Relaxed structures from a DFT study of a free-standing (011) film of 8 cation layers cut from monoclinic (P21/c) ZrO2; 1×2 cell, bare

They can include metastable forms, forms that only their symmetry keeps from distorting, and reference structures, such as a clean host or a free molecule. Many lattices were held, and may come from another functional. Learned potentials proposed many of the starting structures, and made any amorphous part.

A film (64 O and 32 Zr atoms), relaxed in r2SCAN+rVV10:
96
Lattice="5.1297 0 0 1.68 14.7896 0 0 0 27.4" pbc="T T F"
O 3.468 0.11 6.987
O 4.308 7.505 6.987
O 0.843 2.806 7.095
O 1.683 10.201 7.095
O 1.642 6.34 7.267
O 2.482 13.735 7.267
Zr 2.148 4.342 7.516
Zr 2.988 11.737 7.516
Zr 1.797 0.886 7.583
Zr 2.637 8.281 7.583
O 4.069 4.814 7.971
O 4.909 12.208 7.971
O 2.973 2.515 8.288
O 3.813 9.91 8.288
Zr 5.08 6.552 8.603
Zr 5.92 13.947 8.603
O 0.196 1.031 9.059
Zr 4.73 3.048 9.07
O 1.036 8.426 9.059
Zr 5.57 10.443 9.07
O 1.159 4.612 9.214
O 1.999 12.007 9.214
O 3.337 7.366 9.361
O 4.177 14.761 9.361
O 3.578 3.793 10.652
O 4.418 11.188 10.652
O 5.769 6.522 10.817
O 6.609 13.917 10.817
Zr 1.347 0.641 10.942
Zr 2.187 8.035 10.942
O 0.73 2.697 10.962
O 1.57 10.092 10.962
Zr 1.803 4.668 11.278
Zr 2.643 12.063 11.278
O 3.136 1.221 11.808
O 3.976 8.616 11.808
O 2.926 6.25 11.918
O 3.767 13.644 11.918
Zr 4.274 2.806 12.462
Zr 5.114 10.201 12.462
O 5.348 4.753 12.754
Zr 4.715 6.809 12.753
O 6.188 12.148 12.754
Zr 5.555 14.203 12.753
O 0.303 0.929 12.879
O 1.143 8.323 12.879
O 2.516 3.699 13.043
O 3.356 11.093 13.043
O 2.718 0.074 14.356
O 3.558 7.469 14.356
O 4.931 2.844 14.52
O 5.771 10.239 14.52
Zr 1.358 4.359 14.647
O 5.855 6.415 14.646
Zr 2.198 11.754 14.647
O 6.695 13.809 14.646
Zr 0.96 0.967 14.937
Zr 1.8 8.362 14.937
O 3.147 4.918 15.482
O 3.987 12.313 15.482
O 2.097 2.551 15.591
O 2.937 9.946 15.591
Zr 4.27 6.499 16.122
Zr 5.11 13.894 16.122
O 4.504 1.075 16.438
O 5.344 8.47 16.438
Zr 3.886 3.132 16.458
Zr 4.726 10.527 16.458
O 5.435 4.645 16.583
O 6.275 12.04 16.583
O 2.496 7.374 16.747
O 3.336 14.769 16.747
O 2.735 3.798 18.039
O 3.575 11.193 18.039
O 4.914 6.555 18.186
O 5.754 13.95 18.186
Zr 0.503 0.724 18.33
O 5.037 2.74 18.341
Zr 1.343 8.119 18.33
O 5.877 10.135 18.341
Zr 0.993 4.614 18.797
Zr 1.833 12.009 18.797
O 2.26 1.256 19.112
O 3.1 8.651 19.112
O 2.005 6.352 19.428
O 2.845 13.747 19.428
Zr 3.436 2.885 19.817
Zr 4.276 10.28 19.817
Zr 3.925 6.825 19.883
Zr 4.765 14.219 19.883
O 4.431 4.826 20.133
O 5.271 12.221 20.133
O 4.39 0.965 20.305
O 5.23 8.36 20.304
O 1.765 3.661 20.413
O 2.605 11.056 20.413
